Computed properties of Mg2CdAsCl3 (P4/mmm)

Mg2CdAsCl3 was modelled from Mg2CdAsBr3 (P4/mmm; itself a randomly generated crystal) by replacing Br by Cl.

PBE: plane-wave DFT (Quantum ESPRESSO), gave the structure
PET-OMAD-S: machine-learned potential, relaxed for itself
LAK: meta-GGA DFT (VASP), relaxed for itself

Computing times, on virtual CPUs of a shared server
Method | k-points | One run
PBE (Quantum ESPRESSO) | 7×7×7 | 2.3 min on 2 CPUs
LAK (VASP) | 7×7×7 | not given
PET-OMAD-S | n/a | under 1 s on 1 CPU
One run is the wall time to compute the 7-atom cell from scratch, at fixed geometry with those k-points, plus any analysis of its bands, orbitals and charges, which differs between methods.

{"space_group": "P4/mmm (No. 123)", "abc_angstrom": [5.501, 5.501, 5.308], "angles": [90, 90, 90], "sites": [["Mg", "2f", 0, 0.5, 0], ["As", "1c", 0.5, 0.5, 0], ["Cl", "1a", 0, 0, 0], ["Cl", "2e", 0, 0.5, 0.5], ["Cd", "1d", 0.5, 0.5, 0.5]]}

Mg has 2 As at 2.75 and 4 Cl at 2.65 to 2.75 Å; Cd has 2 As at 2.65 and 4 Cl at 2.75 Å.

Band gap (eV): PBE gives 0.00, LAK gives 0.75
Formation energy (eV/atom): PBE gives −1.134, PET-OMAD-S gives −1.146
Volume per atom (Å³): PBE gives 22.95, PET-OMAD-S gives 21.86, LAK gives 22.81
Bulk modulus (GPa): PBE gives 49, PET-OMAD-S gives 54
Harmonic-mean electron mass (m_e): LAK gives 0.212
Harmonic-mean hole mass (m_e): LAK gives 0.42
Shear modulus (GPa): PBE gives 28, PET-OMAD-S gives 30

It has no band gap in PBE.

At 0 K, PET-OMAD-S finds no imaginary vibration in a supercell of 56 atoms.